Relaxed structures: Ru(0001) on Ta-ended TaN(10−12) (tungsten carbide structure)

The metal film is strained to fit the substrate, and the learned potential PET-MAD placed it. DFT then relaxed the substrate's upper half and the film's two nearest planes, with the rest of the film rigid.

The substrate's slab alone (42 N and 42 Ta atoms), relaxed in r2SCAN+rVV10:
84
Lattice="-2.5851 7.8549 0 -13.0583 0 0 0 0 27.4229" pbc="T T F"
N -12.891 1.555 5.5
N -6.362 1.555 5.5
N -11.577 4.174 5.5
N -5.048 4.174 5.5
N -10.262 6.792 5.5
N -3.733 6.792 5.5
Ta -7.881 0.678 6.269
Ta -1.351 0.678 6.269
Ta -13.095 3.297 6.269
Ta -6.566 3.297 6.269
Ta -11.78 5.915 6.269
Ta -5.251 5.915 6.269
N -9.751 1.618 6.782
N -3.222 1.618 6.782
N -8.437 4.236 6.782
N -1.907 4.236 6.782
N -13.651 6.855 6.782
N -7.122 6.855 6.782
Ta -11.67 0.942 7.394
Ta -5.141 0.942 7.394
Ta -10.355 3.561 7.394
Ta -3.826 3.561 7.394
Ta -9.041 6.179 7.394
Ta -2.512 6.179 7.394
N -13.671 1.947 8.01
N -7.142 1.947 8.01
N -12.357 4.566 8.01
N -5.828 4.566 8.01
N -11.042 7.184 8.01
N -4.513 7.184 8.01
Ta -9.082 1.282 8.775
Ta -2.552 1.282 8.775
Ta -14.296 3.9 8.775
Ta -7.767 3.9 8.775
Ta -12.981 6.518 8.775
Ta -6.452 6.518 8.775
N -11.02 2.255 9.154
N -4.491 2.255 9.154
N -9.705 4.873 9.154
N -3.176 4.873 9.154
N -14.92 7.491 9.154
N -8.39 7.491 9.154
Ta -12.963 1.591 9.999
Ta -6.434 1.591 9.999
Ta -11.648 4.21 9.999
Ta -5.119 4.21 9.999
Ta -10.333 6.828 9.999
Ta -3.804 6.828 9.999
N -8.377 2.567 10.458
N -1.847 2.567 10.458
N -13.591 5.185 10.458
N -7.062 5.185 10.458
N -12.276 7.803 10.458
N -5.747 7.803 10.458
Ta -10.326 1.907 11.258
Ta -3.796 1.907 11.258
Ta -9.011 4.525 11.258
Ta -2.482 4.525 11.258
Ta -14.225 7.143 11.258
Ta -7.696 7.143 11.258
N -7.056 0.264 11.678
N -0.527 0.264 11.678
N -12.271 2.882 11.678
N -5.742 2.882 11.678
N -10.956 5.501 11.678
N -4.427 5.501 11.678
Ta -7.702 2.228 12.565
Ta -1.173 2.228 12.565
Ta -12.916 4.847 12.565
Ta -6.387 4.847 12.565
Ta -11.601 7.465 12.565
Ta -5.072 7.465 12.565
N -10.983 0.598 12.856
N -4.454 0.598 12.856
N -9.669 3.216 12.856
N -3.139 3.216 12.856
N -14.883 5.835 12.856
N -8.354 5.835 12.856
Ta -11.634 2.562 13.656
Ta -5.105 2.562 13.656
Ta -10.32 5.18 13.656
Ta -3.791 5.18 13.656
Ta -15.534 7.798 13.656
Ta -9.005 7.798 13.656

The strained film alone (60 Ru atoms), relaxed in r2SCAN+rVV10:
60
Lattice="-2.5851 7.8549 0 -13.0583 0 0 0 0 27.4229" pbc="T T F"
Ru -6.883 0.504 16.149
Ru -9.667 1.028 16.149
Ru -12.451 1.552 16.148
Ru -2.176 2.075 16.148
Ru -4.96 2.599 16.149
Ru -7.744 3.123 16.149
Ru -10.528 3.646 16.149
Ru -13.312 4.17 16.149
Ru -3.038 4.694 16.148
Ru -5.822 5.217 16.149
Ru -8.606 5.741 16.149
Ru -11.39 6.265 16.149
Ru -14.174 6.788 16.148
Ru -3.9 7.312 16.148
Ru -6.684 7.836 16.148
Ru -11.213 0.508 18.137
Ru -0.938 1.032 18.137
Ru -3.722 1.556 18.137
Ru -6.506 2.079 18.137
Ru -9.29 2.603 18.137
Ru -12.074 3.127 18.137
Ru -1.8 3.65 18.137
Ru -4.584 4.174 18.137
Ru -7.368 4.698 18.137
Ru -10.152 5.221 18.137
Ru -12.936 5.745 18.137
Ru -2.662 6.269 18.137
Ru -5.446 6.792 18.137
Ru -8.23 7.316 18.137
Ru -11.014 7.84 18.137
Ru -6.879 0.502 20.201
Ru -9.663 1.025 20.201
Ru -12.447 1.549 20.201
Ru -2.173 2.073 20.201
Ru -4.957 2.596 20.201
Ru -7.741 3.12 20.201
Ru -10.525 3.644 20.201
Ru -13.309 4.167 20.201
Ru -3.035 4.691 20.201
Ru -5.819 5.215 20.201
Ru -8.603 5.738 20.201
Ru -11.387 6.262 20.201
Ru -14.171 6.786 20.201
Ru -3.896 7.309 20.201
Ru -6.68 7.833 20.201
Ru -11.232 0.502 22.329
Ru -0.958 1.025 22.329
Ru -3.742 1.549 22.329
Ru -6.526 2.073 22.329
Ru -9.31 2.596 22.329
Ru -12.094 3.12 22.329
Ru -1.819 3.644 22.329
Ru -4.604 4.167 22.329
Ru -7.388 4.691 22.329
Ru -10.172 5.215 22.329
Ru -12.956 5.738 22.329
Ru -2.681 6.262 22.329
Ru -5.465 6.786 22.329
Ru -8.249 7.309 22.329
Ru -11.033 7.833 22.329
